Relaxed point defects in NiSb23O37H5 (P1)

Each is one defect in a periodic cell, named by the atoms that it adds and removes. Nearby atoms may have rearranged, and its site needn't be the most stable one. Unless it was free, the lattice is the bulk crystal's, which may come from another functional.

One interstitial O atom (H10Ni2O75Sb46, charge +4), loosely relaxed in r2SCAN+rVV10:
133
Lattice="-7.7461 -11.082 -0.0222 3.8555 -5.5059 11.7497 -7.7733 11.1014 0.0639" pbc="T T T"
O -3.937 -0.751 0.134
Sb -1.779 1.265 0.069
Sb -9.739 7.032 0.055
O -7.74 8.897 0.16
H -10.889 -0.849 0.444
H -3.162 -1.014 0.672
H -5.033 -1.938 1.004
H -12.785 -1.922 1.074
O -6.528 -0.05 1.211
O -9.399 0.03 1.227
O -10.024 -2.905 1.411
O -12.842 -2.83 1.45
O -5.23 -2.818 1.409
O -14.023 -0.07 1.526
O -1.451 -0.082 1.48
O -2.405 -2.921 1.582
H -10.982 -2.876 1.656
H -3.384 -2.932 1.729
Sb -8.096 -1.353 1.692
Sb 0.017 -1.313 1.918
Sb -3.883 -6.83 2.05
H -5.858 0.05 1.952
Sb -7.843 -7.094 2.094
Sb -7.759 4.142 2.089
Sb -4.008 4.008 2.207
O -6.278 -8.27 2.403
O -2.355 -5.597 2.401
O -5.292 -5.48 2.4
O -9.198 2.844 2.423
O -9.217 -8.485 2.451
O -6.274 2.836 2.546
O -5.333 5.451 2.509
O -10.227 -5.874 2.599
O -4.884 0.561 3.033
H -4.409 -0.112 3.56
Sb -5.83 -9.576 3.794
Sb -2.008 -4.241 3.819
O -7.594 -10.509 3.866
O -3.883 -7.651 3.891
O -7.887 -6.292 3.948
Sb -5.631 -4.198 3.877
O -11.54 -3.796 3.921
O -7.648 0.853 3.933
Sb -9.529 1.562 3.875
O -7.691 4.933 3.934
Sb -9.626 -4.65 3.989
O -3.807 -3.48 3.972
H -12.183 -0.658 4.033
Sb -1.704 1.275 3.957
Sb -5.749 6.679 3.987
H -11.543 -2.797 4.073
O -4.214 3.164 4.139
Sb -5.946 1.784 4.171
O -11.744 -1.375 4.527
O -6.242 -8.379 5.313
O -2.356 -5.644 5.286
O -5.339 -5.538 5.343
O -9.192 -8.45 5.374
O -9.252 2.809 5.425
O -10.204 -5.784 5.511
O -5.351 5.49 5.517
Sb -3.91 -6.835 5.701
O -6.509 2.972 5.657
Sb -7.732 -7.169 5.782
Sb -3.698 -1.496 5.834
O -5.312 0.75 5.753
Sb -8.064 4.358 5.816
Sb -3.995 4.15 5.922
Sb 0.217 -1.39 6.034
Sb -8.456 -1.21 6.031
O -5.267 -2.62 6.239
O -2.199 -2.756 6.297
O -10.171 -0.04 6.306
O -1.18 -0.007 6.308
O -5.78 -11.201 6.386
O -13.053 -2.752 6.539
O -10.247 -2.608 6.523
Sb -11.766 -1.286 6.506
O -7.885 0.623 6.804
Sb -6.182 1.602 7.403
O -3.589 -0.632 7.643
Sb -1.697 -9.562 7.747
O -7.625 -9.081 7.712
O -3.848 -4.738 7.69
Sb -5.659 -3.931 7.672
Ni -3.836 -8.193 7.798
Sb -2.009 -4.038 7.816
O -7.904 -1.963 7.766
Sb -1.732 1.205 7.753
Sb -5.765 -9.747 7.902
O -11.625 -4.828 7.884
Sb -9.818 -4.03 7.949
O 0.151 -2.028 7.885
Ni -3.908 2.735 7.94
Sb 2.068 -4.084 7.981
O -7.753 2.69 8.069
O -3.946 -11.773 8.25
O -6.121 0.251 8.87
O -5.29 -2.626 9.14
O -9.11 0.242 9.247
O -2.367 -2.755 9.317
O -1.43 0.001 9.279
O -6.278 -10.964 9.359
O -5.345 -13.891 9.453
O -10.134 -2.809 9.466
Sb -3.801 -1.338 9.49
Sb -7.572 -1.002 9.485
Sb 0.052 -1.253 9.711
Sb -7.814 -7.053 9.827
Sb -3.907 -6.82 9.83
Sb 0.02 -6.934 9.946
Sb -3.826 -12.725 9.993
O -5.355 -5.497 10.113
Sb -4.023 4.137 10.091
O -6.297 -8.292 10.204
O -2.457 -5.513 10.161
O -9.223 -8.372 10.256
O -1.47 -8.207 10.302
O -10.224 -5.681 10.299
O 2.427 -5.537 10.306
O -6.216 2.967 10.479
Sb -2.111 -4.156 11.547
Sb -5.711 -4.115 11.513
O 0.072 -10.361 11.631
Sb -5.875 -9.665 11.581
O -3.993 -7.633 11.636
O -3.821 -14.586 11.723
O -7.692 -10.454 11.747
Sb -1.773 -9.611 11.661
O -7.86 -6.266 11.667
O -3.901 -3.349 11.661
Sb -9.777 -4.376 11.758
Sb -1.763 1.447 11.776

One interstitial O atom (H10Ni2O75Sb46, charge -2), loosely relaxed in r2SCAN+rVV10:
133
Lattice="-7.7461 -11.082 -0.0222 3.8555 -5.5059 11.7497 -7.7733 11.1014 0.0639" pbc="T T T"
Sb -13.663 1.207 0.041
O -7.735 2.651 0.304
H -3.063 -1.139 0.477
H -10.921 -0.835 0.498
H -12.765 -1.993 0.843
H -4.969 -1.956 0.842
O -12.957 -2.84 1.317
O -5.206 -2.802 1.293
O -9.31 0.08 1.321
O -10.173 -2.873 1.433
O -2.345 -2.877 1.408
O -6.348 0.021 1.386
O -1.469 -0.002 1.402
O -14.115 -0.049 1.492
H -11.141 -2.932 1.608
H -3.288 -2.972 1.661
Sb -7.871 -1.22 1.672
Sb -0.092 -1.327 1.804
Sb -7.764 4.08 2.062
Sb -7.765 -6.98 2.152
Sb -3.876 -6.828 2.167
Sb -3.895 4.218 2.237
H -4.91 -0.594 2.319
O -9.206 -8.31 2.477
O -6.293 -8.266 2.488
O -5.329 -5.502 2.513
O -2.434 -5.548 2.545
H -12.901 -0.8 2.532
O -9.279 2.868 2.539
O -5.292 5.58 2.549
O -10.141 -5.602 2.567
O -6.262 2.893 2.585
H -4.179 -1.781 3.042
O -4.259 -0.812 3.019
H -12.127 -1.952 3.279
O -12.545 -1.076 3.403
O -7.729 -10.367 3.973
Sb -5.905 -9.538 3.98
O -3.897 -7.61 4.011
O -7.741 -6.175 3.974
Sb -9.797 -4.283 4.005
Sb -2.004 -4.301 4.005
Sb -5.644 -4.243 4.024
O -11.622 -3.536 4.004
O -3.823 -3.479 3.954
O -7.779 0.771 3.983
Sb -1.817 1.493 3.99
Sb -9.604 1.557 3.979
Sb -5.946 1.575 4.028
O -7.757 4.932 4.017
O -3.88 3.475 4.095
Sb -5.718 6.78 4.056
O -9.199 -8.262 5.406
O -6.291 -8.237 5.428
O -9.249 2.848 5.448
O -10.151 -5.549 5.526
O -5.288 -5.54 5.5
O -2.424 -5.549 5.515
O -6.327 2.842 5.512
O -5.318 5.533 5.562
Sb -7.758 -6.968 5.807
Sb -3.857 -6.883 5.845
Sb -7.789 4.153 5.83
Sb -3.862 4.233 5.919
Sb -3.829 -1.41 6.044
Sb 0.05 -1.136 6.049
Sb -11.589 -1.376 6.126
Sb -7.758 -1.124 6.062
O -6.202 -10.949 6.414
O -13.077 -2.68 6.439
O -10.119 -2.708 6.441
O -5.288 -2.722 6.377
O -2.384 -2.731 6.408
O -6.259 0.139 6.436
O -9.24 0.135 6.492
O -1.439 0.133 6.461
O -7.717 -8.917 7.81
O -3.829 -11.781 7.916
Sb -1.831 -9.664 7.893
Sb -5.869 -9.649 7.883
Ni -3.857 -8.253 7.865
O -11.612 -4.737 7.899
Sb -9.778 -4.007 7.898
Sb -5.709 -4.009 7.852
Sb -2.017 -4.022 7.87
Sb 2.081 -4 7.852
O 0.043 -1.958 7.863
O -7.715 -1.942 7.875
O -3.847 -0.682 7.879
Sb -5.915 1.448 7.886
Sb -1.814 1.428 7.929
O -7.761 2.159 7.869
Ni -3.867 2.818 7.914
O -3.865 -4.79 7.989
O -5.312 -13.821 9.343
O -6.224 -10.984 9.308
O -6.266 0.123 9.33
O -1.442 0.075 9.336
O -2.39 -2.768 9.396
O -10.1 -2.731 9.402
O -5.302 -2.748 9.375
O -9.231 0.085 9.374
Sb -3.812 -12.561 9.724
Sb -3.831 -1.41 9.706
Sb -7.726 -1.188 9.703
Sb 0.057 -1.204 9.691
Sb -7.704 -6.92 9.826
Sb -0.073 -6.929 9.818
Sb -3.927 -6.609 9.789
O -5.864 -5.735 9.89
O -1.92 -5.763 10.019
Sb -3.92 4.217 9.962
O -9.236 -8.363 10.239
O -6.39 -8.36 10.222
O -1.371 -8.411 10.176
O 2.452 -5.525 10.247
O -10.211 -5.568 10.319
O -6.278 2.817 10.323
O -3.905 -4.885 10.854
Sb -1.765 -9.663 11.635
O -3.972 -7.536 11.594
Sb -2.167 -4.229 11.608
Sb -5.555 -4.048 11.606
O -3.826 -14.515 11.716
O -7.696 -10.482 11.73
O 0.062 -10.458 11.727
Sb -5.897 -9.604 11.654
O -7.909 -6.29 11.742
O 0.018 -6.31 11.732
Sb 2.097 -4.204 11.701
Sb -1.793 1.391 11.667
Sb -5.88 1.471 11.683
O -3.937 3.441 11.791

One interstitial O atom (H10Ni2O75Sb46, charge -4), loosely relaxed in r2SCAN+rVV10:
133
Lattice="-7.7461 -11.082 -0.0222 3.8555 -5.5059 11.7497 -7.7733 11.1014 0.0639" pbc="T T T"
O -4.037 -0.773 0.021
O -11.65 -0.763 0.078
Sb -9.564 1.442 0.076
O -7.776 8.491 0.152
H -3.177 -0.833 0.511
H -10.828 -0.982 0.566
H -12.755 -1.984 0.944
H -4.963 -1.983 0.872
O -1.576 -0.155 1.009
O -5.178 -2.83 1.34
O -14.18 -0.197 1.278
O -12.918 -2.845 1.394
O -9.292 -0.015 1.389
O -2.331 -2.986 1.454
O -10.139 -2.887 1.493
O -6.371 0.003 1.476
H -3.305 -3.018 1.6
H -11.101 -2.963 1.696
Sb -0.206 -1.399 1.678
Sb -7.856 -1.262 1.843
O -9.463 2.676 2.05
Sb -3.885 -6.839 2.133
Sb -7.784 -6.955 2.167
Sb -7.797 4.075 2.24
Sb -3.899 4.239 2.199
O -6.124 2.862 2.308
H -12.812 -0.718 2.397
H -4.854 -0.627 2.366
O -9.181 -8.317 2.489
O -6.314 -8.253 2.483
O -5.303 -5.486 2.513
O -5.297 5.605 2.53
O -2.354 -5.667 2.593
O -10.124 -5.596 2.595
O -4.154 -0.828 3.017
H -4.104 -1.8 3.076
H -12.021 -1.831 3.193
O -12.207 -0.871 3.152
O -7.732 -10.363 3.915
O -7.832 0.461 3.898
Sb -9.552 1.598 3.908
Sb -6.093 1.589 3.944
O -7.979 2.937 3.943
Sb -5.918 -9.53 3.964
O -3.864 -7.623 3.984
O -7.72 -6.172 3.985
Sb -9.81 -4.274 4.05
Sb -5.633 -4.259 4.04
Sb -1.968 -4.286 3.97
O -11.61 -3.503 4.007
O -3.815 -3.495 3.965
Sb -1.815 1.501 4
O -3.889 3.459 4.04
O -7.65 5.319 3.996
Sb -5.738 6.791 4.069
O -9.177 -8.264 5.405
O -6.309 -8.264 5.434
O -10.159 -5.581 5.535
O -5.256 -5.575 5.475
O -2.359 -5.572 5.466
O -5.288 5.51 5.523
O -6.228 2.759 5.648
Sb -7.838 4.059 5.725
Sb -7.745 -6.959 5.82
Sb -3.779 -6.913 5.843
O -9.528 2.788 5.77
Sb -3.875 4.179 5.895
Sb -3.818 -1.447 6.041
Sb 0.085 -1.177 6.04
Sb -11.602 -1.414 6.108
Sb -7.768 -1.185 6.05
O -6.221 -10.928 6.388
O -5.292 -2.748 6.387
O -2.328 -2.737 6.398
O -6.257 0.08 6.361
O -1.42 0.105 6.377
O -13.09 -2.657 6.469
O -10.156 -2.745 6.454
O -9.21 0.12 6.458
Sb -5.884 1.49 7.706
Sb -5.906 -9.617 7.841
Sb -1.822 -9.622 7.785
O -7.765 -8.901 7.818
Sb -1.867 1.4 7.824
O -3.82 -11.76 7.881
Ni -3.913 -8.233 7.93
O -3.829 -4.723 7.902
Sb -9.807 -4.057 7.927
Sb -5.662 -3.989 7.908
Sb -2 -3.997 7.892
Sb 2.002 -4.024 7.924
O -7.695 -1.944 7.884
O 0.02 -1.916 7.873
O -3.789 -0.699 7.872
O -7.739 2.201 7.869
Ni -3.831 2.825 7.937
O -11.668 -4.734 8.049
O -6.237 0.211 9.235
O -5.357 -13.728 9.324
O -6.258 -10.909 9.297
O -5.311 -2.658 9.337
O -9.195 0.149 9.325
O -1.465 0.133 9.303
O -10.084 -2.714 9.378
O -2.332 -2.703 9.373
Sb -3.789 -12.544 9.683
Sb -3.816 -1.41 9.706
Sb -7.675 -1.092 9.676
Sb 0.031 -1.136 9.693
Sb -7.833 -6.9 9.919
Sb -0.012 -6.897 9.856
Sb -3.952 -6.796 9.927
O 1.648 -5.161 9.93
Sb -3.922 4.262 9.959
O -9.711 -5.524 10.117
O -9.237 -8.251 10.338
O -1.429 -8.299 10.262
O -6.322 -8.22 10.335
O -5.34 -5.451 10.277
O -2.436 -5.549 10.291
O -6.258 3.011 10.389
O -3.832 -14.668 11.473
Sb -1.739 -9.656 11.636
Sb 1.999 -4.086 11.553
Sb -5.791 1.532 11.625
O -7.706 -10.41 11.712
O 0.103 -10.386 11.675
Sb -5.891 -9.583 11.675
O -3.934 -7.591 11.745
Sb -9.774 -4.326 11.705
O -3.849 -3.395 11.716
Sb -1.835 1.447 11.731
Sb -2.055 -4.248 11.769

One interstitial O atom (H10Ni2O75Sb46, charge +1, atomic moments summing to 1 μB), loosely relaxed in r2SCAN+rVV10:
133
Lattice="-7.7461 -11.082 -0.0222 3.8555 -5.5059 11.7497 -7.7733 11.1014 0.0639" pbc="T T T"
O -11.639 -4.875 0.015
H -3.143 -1.034 0.517
H -10.876 -0.935 0.478
H -5.081 -1.982 0.828
H -12.904 -1.846 1.103
O -5.211 -2.861 1.25
O -9.334 0.006 1.292
O -1.498 0.013 1.348
O -2.409 -2.863 1.427
O -10.17 -2.811 1.359
O -6.419 -0.088 1.363
O -12.979 -2.755 1.468
O -14.078 -0.038 1.46
H -3.374 -2.956 1.607
H -11.117 -2.86 1.628
Sb -7.948 -1.309 1.722
Sb -0.076 -1.263 1.788
Sb -7.779 -6.973 2.053
Sb -3.856 -6.83 2.068
Sb -7.782 4.1 2.109
Sb -3.915 4.231 2.133
O -9.219 -8.306 2.372
O -6.302 -8.242 2.398
O -10.147 -5.582 2.431
O -5.311 -5.505 2.405
O -5.336 5.595 2.443
O -2.369 -5.569 2.452
H -5.289 -0.768 2.468
O -9.212 2.809 2.506
O -6.28 2.843 2.454
H -4.383 -1.866 3.168
O -4.897 -1.053 3.321
H -12.105 -0.48 3.828
O -7.737 -10.385 3.869
Sb -5.919 -9.527 3.861
O -3.906 -7.62 3.901
O -7.838 -6.152 3.892
Sb -9.657 -4.392 3.906
Sb -5.663 -4.225 3.889
Sb -2.018 -4.245 3.891
O -11.581 -3.638 3.895
O -3.834 -3.479 3.879
Sb -1.82 1.474 3.871
O -7.655 4.98 3.932
H -11.635 -2.612 4.033
O -7.702 0.745 3.971
Sb -9.56 1.505 4.012
Sb -5.89 1.584 3.976
O -3.905 3.537 3.999
Sb -5.775 6.744 3.969
O -11.831 -1.225 4.388
O -9.241 -8.286 5.299
O -6.336 -8.276 5.322
O -10.147 -5.546 5.435
O -5.324 -5.519 5.373
O -2.388 -5.534 5.374
O -9.193 2.888 5.392
O -6.282 2.891 5.427
O -5.319 5.577 5.495
Sb -7.797 -7.011 5.73
Sb -3.859 -6.81 5.695
Sb -7.745 4.173 5.783
Sb -3.874 4.256 5.837
O -3.808 -10.114 5.967
Sb -3.801 -1.406 5.998
Sb -7.636 -1.091 5.955
Sb -0.004 -1.254 6.058
O -5.288 -2.7 6.317
O -5.37 -13.544 6.38
O -2.342 -2.745 6.354
O -10.363 -2.187 6.41
Sb -11.88 -0.907 6.357
O -1.446 0.085 6.402
O -6.115 0.154 6.354
O -8.99 0.254 6.412
O -6.222 -11.075 6.486
Ni -3.866 -8.664 7.394
Sb -9.832 -3.625 7.679
Sb -1.637 -9.652 7.827
O -7.861 -8.931 7.796
O -3.856 -4.821 7.796
O -11.592 -4.511 7.791
Sb -5.672 -4.003 7.762
Sb -2.024 -4.038 7.825
Sb 2.09 -3.869 7.807
O -7.71 -1.906 7.787
O -3.8 -0.659 7.848
Sb -1.943 1.337 7.837
Sb -5.791 1.431 7.828
O -0.019 -2.006 7.89
O -7.602 2.27 7.89
Ni -3.847 2.881 7.867
Sb -6.048 -9.679 7.958
O -3.956 -11.606 8.188
O -5.313 -2.735 9.263
O -2.369 -2.742 9.308
O -6.167 0.129 9.273
O -1.57 0.089 9.334
O -9.082 0.158 9.344
O -5.351 -13.788 9.382
O -6.432 -10.966 9.383
O -10.085 -2.612 9.378
Sb -7.639 -1.19 9.629
Sb -3.844 -1.443 9.667
Sb -0.123 -1.235 9.712
Sb -7.851 -6.973 9.841
Sb 0.042 -6.997 9.831
Sb -3.901 -6.811 9.833
Sb -3.842 -12.595 9.894
Sb -3.87 4.24 9.926
O -6.364 -8.296 10.156
O -1.439 -8.305 10.166
O -2.408 -5.567 10.224
O -5.362 -5.509 10.165
O 2.451 -5.545 10.185
O -9.266 -8.275 10.309
O -10.124 -5.586 10.273
O -6.277 2.845 10.342
O -3.816 -14.542 11.617
Sb -1.759 -9.699 11.562
Sb -5.954 -9.61 11.614
O -3.985 -7.639 11.638
Sb 2.084 -4.193 11.627
Sb -5.69 -4.15 11.609
O 0.085 -10.441 11.672
O -0.053 -6.271 11.714
O -7.816 -6.216 11.696
Sb -2.075 -4.286 11.73
O -3.862 -3.42 11.686
Sb -5.876 1.493 11.727
Sb -9.774 -4.294 11.758
Sb -1.854 1.509 11.79
O -3.921 3.477 11.765

One interstitial O atom (H10Ni2O75Sb46, charge +3, atomic moments summing to 0.9 μB), loosely relaxed in r2SCAN+rVV10:
133
Lattice="-7.7461 -11.082 -0.0222 3.8555 -5.5059 11.7497 -7.7733 11.1014 0.0639" pbc="T T T"
O -3.923 -0.75 0.105
Sb -1.791 1.267 0.071
Sb -9.741 7.034 0.054
O -7.728 8.927 0.156
H -10.884 -0.845 0.465
H -3.162 -1.038 0.65
H -5.026 -1.929 0.99
H -12.787 -1.913 1.065
O -9.378 0.036 1.228
O -6.505 -0.041 1.19
O -10.033 -2.902 1.424
O -12.853 -2.82 1.442
O -5.235 -2.802 1.406
O -1.448 -0.068 1.488
O -14.027 -0.044 1.539
O -2.399 -2.904 1.57
H -10.992 -2.878 1.661
H -3.372 -2.931 1.743
Sb -8.058 -1.337 1.675
Sb 0.017 -1.302 1.918
H -5.83 0.072 1.951
Sb -7.848 -7.088 2.086
Sb -3.869 -6.836 2.068
Sb -7.747 4.135 2.112
Sb -4.011 3.989 2.221
O -6.287 -8.273 2.402
O -2.352 -5.594 2.426
O -5.289 -5.494 2.421
O -9.2 2.85 2.422
O -9.221 -8.476 2.462
O -5.336 5.442 2.504
O -10.23 -5.873 2.584
O -6.274 2.823 2.568
O -4.875 0.569 3.002
H -4.433 -0.129 3.525
Sb -5.833 -9.579 3.794
O -7.604 -10.502 3.873
O -3.876 -7.658 3.911
O -7.874 -6.29 3.941
Sb -2.007 -4.261 3.867
Sb -5.64 -4.225 3.908
O -11.548 -3.79 3.895
O -7.681 0.826 3.913
Sb -9.547 1.566 3.87
O -7.682 4.951 3.945
Sb -9.641 -4.632 3.966
O -3.815 -3.503 3.978
H -11.572 -2.78 4.036
H -12.159 -0.623 4.004
Sb -1.719 1.28 3.965
Sb -5.753 6.67 3.98
O -4.185 3.162 4.136
Sb -5.966 1.731 4.18
O -11.76 -1.371 4.484
O -6.254 -8.381 5.308
O -2.357 -5.652 5.321
O -9.187 -8.44 5.377
O -5.33 -5.573 5.365
O -9.219 2.795 5.412
O -10.198 -5.759 5.49
O -5.345 5.506 5.517
O -6.46 2.971 5.63
Sb -3.89 -6.869 5.741
O -5.375 0.661 5.719
Sb -7.726 -7.151 5.781
Sb -3.722 -1.501 5.831
Sb -8.005 4.306 5.824
Sb -3.982 4.162 5.909
Sb 0.227 -1.369 6.031
Sb -8.42 -1.195 6.037
O -5.285 -2.638 6.249
O -2.219 -2.764 6.3
O -10.15 -0.055 6.266
O -1.185 0.002 6.31
O -5.775 -11.185 6.37
O -13.065 -2.731 6.528
O -10.261 -2.63 6.488
Sb -11.748 -1.284 6.458
O -7.863 0.608 6.841
Sb -6.111 1.534 7.497
O -3.634 -0.657 7.642
O -7.619 -9.06 7.711
O -3.853 -4.742 7.697
Sb -5.669 -3.955 7.68
Sb -1.715 1.223 7.748
Sb -1.669 -9.547 7.769
Ni -3.816 -8.238 7.787
Sb -2.013 -4.042 7.814
O -7.955 -1.998 7.782
Sb -5.745 -9.719 7.885
O -11.623 -4.795 7.899
Sb -9.812 -4 7.938
O 0.149 -2.009 7.882
Sb 2.074 -4.064 7.976
Ni -3.878 2.743 7.969
O -7.738 2.676 8.086
O -3.95 -11.783 8.212
O -6.179 0.127 8.935
O -5.306 -2.67 9.166
O -6.268 -10.945 9.344
O -2.387 -2.754 9.311
O -1.428 0.023 9.276
O -9.149 0.228 9.271
O -5.358 -13.872 9.452
O -10.145 -2.792 9.465
Sb -3.844 -1.347 9.488
Sb -7.655 -1.066 9.534
Sb 0.058 -1.227 9.707
Sb -7.81 -7.016 9.844
Sb -3.926 -6.842 9.787
Sb 0.029 -6.956 9.911
Sb -3.838 -12.701 9.969
O -5.366 -5.505 10.111
O -2.479 -5.525 10.136
Sb -3.979 4.184 10.091
O -6.315 -8.268 10.229
O -9.225 -8.339 10.261
O -1.458 -8.221 10.301
O -10.195 -5.636 10.324
O 2.441 -5.522 10.311
O -6.212 2.955 10.468
Sb -2.114 -4.163 11.507
Sb -5.711 -4.114 11.511
Sb -5.878 -9.645 11.586
O -3.993 -7.625 11.617
O -3.833 -14.566 11.734
O -7.697 -10.437 11.733
O 0.072 -10.361 11.653
Sb -1.774 -9.609 11.669
O -7.853 -6.243 11.691
O -3.899 -3.351 11.656
Sb -9.778 -4.331 11.784
Sb -1.766 1.459 11.764

One interstitial H atom (H11Ni2O74Sb46, charge -2, atomic moments summing to 0.8 μB), loosely relaxed in r2SCAN+rVV10:
133
Lattice="-7.7461 -11.082 -0.0222 3.8555 -5.5059 11.7497 -7.7733 11.1014 0.0639" pbc="T T T"
O -7.804 -2.051 0.026
Sb -5.897 1.235 0.031
O -7.817 8.296 0.379
H -10.853 -1.027 0.535
H -3.187 -0.895 0.502
H -5.028 -1.999 0.872
H -12.839 -1.969 0.989
O -1.552 -0.185 1.025
O -14.158 -0.266 1.244
O -5.227 -2.844 1.343
O -12.908 -2.851 1.419
O -10.137 -2.825 1.445
O -9.26 0.071 1.44
O -2.406 -2.959 1.499
O -6.342 -0.016 1.496
H -3.38 -3.021 1.625
H -11.091 -2.914 1.672
Sb -0.198 -1.418 1.742
Sb -7.863 -1.245 1.852
Sb -7.789 -6.962 2.138
Sb -3.886 -6.794 2.1
Sb -7.772 4.141 2.186
Sb -3.902 4.284 2.191
H -12.867 -0.693 2.409
H -4.859 -0.645 2.358
O -9.215 -8.294 2.457
O -6.319 -8.236 2.49
O -2.385 -5.589 2.536
O -5.325 -5.466 2.462
O -9.227 2.802 2.463
O -6.311 2.842 2.521
O -10.159 -5.55 2.559
O -5.348 5.596 2.571
O -4.171 -0.826 3.03
H -4.075 -1.795 3.081
H -12.042 -1.789 3.175
O -12.274 -0.837 3.181
O -7.716 -10.309 3.94
O -3.919 -7.574 3.947
O -3.837 -3.46 3.949
O -7.771 0.717 3.941
Sb -9.597 1.506 3.937
Sb -5.901 -9.48 3.996
O -7.757 -6.142 3.952
Sb -9.794 -4.271 4.038
Sb -2.022 -4.265 3.963
Sb -5.669 -4.195 3.952
O -11.6 -3.468 3.996
Sb -5.945 1.55 4.005
Sb -1.812 1.517 3.976
O -3.902 3.47 4.012
O -7.786 4.918 4.019
Sb -5.673 6.844 4.091
O -9.189 -8.248 5.391
O -5.345 -5.478 5.435
O -9.253 2.803 5.399
O -6.285 -8.182 5.462
O -10.172 -5.579 5.499
O -2.434 -5.538 5.451
O -6.364 2.835 5.457
O -5.301 5.534 5.535
Sb -7.786 -6.915 5.798
Sb -3.913 -6.812 5.772
Sb -7.838 4.105 5.854
Sb -3.883 4.188 5.865
Sb -3.802 -1.416 6.039
Sb 0.08 -1.126 6.033
Sb -11.555 -1.402 6.12
Sb -7.716 -1.202 6.058
O -6.223 -10.881 6.391
O -2.357 -2.751 6.39
O -13.041 -2.677 6.435
O -5.319 -2.688 6.367
O -6.241 0.113 6.356
O -1.446 0.129 6.377
O -10.114 -2.736 6.451
O -9.171 0.092 6.46
O -7.792 -8.868 7.824
Sb -5.851 1.423 7.797
Sb -1.891 1.426 7.819
O -3.791 -11.732 7.898
Sb -1.771 -9.734 7.866
Sb -5.937 -9.585 7.863
Ni -3.584 -8.04 7.868
H -2.315 -7.136 7.851
O -3.894 -4.724 7.887
Sb -9.759 -4.052 7.95
Sb -2.043 -4.043 7.871
Sb 2.056 -4.036 7.878
Sb -5.708 -3.933 7.871
O -7.64 -1.96 7.885
O 0.045 -1.889 7.851
O -3.824 -0.683 7.88
O -7.715 2.159 7.873
Ni -3.887 2.854 7.885
O -11.613 -4.748 8.02
O -5.328 -13.768 9.302
O -6.259 -10.897 9.303
O -1.487 0.144 9.28
O -6.212 0.156 9.273
O -10.048 -2.691 9.374
O -5.313 -2.671 9.369
O -2.338 -2.726 9.351
O -9.157 0.076 9.377
Sb -3.782 -12.57 9.689
Sb -3.794 -1.415 9.709
Sb -7.629 -1.167 9.71
Sb 0.011 -1.121 9.666
Sb 0.016 -7.02 9.842
Sb -7.872 -6.906 9.881
O 1.982 -5.363 9.889
Sb -3.962 4.299 9.921
Sb -3.961 -6.777 9.955
O -9.679 -5.428 10.054
O -1.413 -8.381 10.252
O -9.279 -8.234 10.348
O -6.313 -8.217 10.275
O -2.454 -5.538 10.306
O -5.362 -5.426 10.297
O -6.229 2.913 10.431
O -3.815 -14.687 11.488
Sb 2.042 -4.184 11.504
O -7.726 -10.386 11.718
O 0.082 -10.445 11.732
Sb -1.748 -9.717 11.663
Sb -5.915 -9.58 11.653
O -0.161 -6.294 11.725
Sb -9.748 -4.345 11.725
Sb -1.88 1.464 11.75
O -7.775 -6.23 11.776
Sb -5.663 -4.091 11.757
O -3.824 -3.38 11.763
Sb -5.75 1.498 11.761
